Relaxed crystal structures

Ba3Sr4O7 (Immm), relaxed in r2SCANh:
{"group": "Immm", "cell": {"a": 3.756, "b": 5.327, "c": 26.412}, "sites": [["Ba", "2a", 0, 0, 0], ["Ba", "4i", 0, 0, 0.1452], ["Sr", "4i", 0, 0, 0.2851], ["Sr", "4i", 0, 0, 0.4282], ["O", "2d", 0.5, 0, 0.5], ["O", "4j", 0.5, 0, 0.0735], ["O", "4j", 0.5, 0, 0.2221], ["O", "4j", 0.5, 0, 0.3596]]}
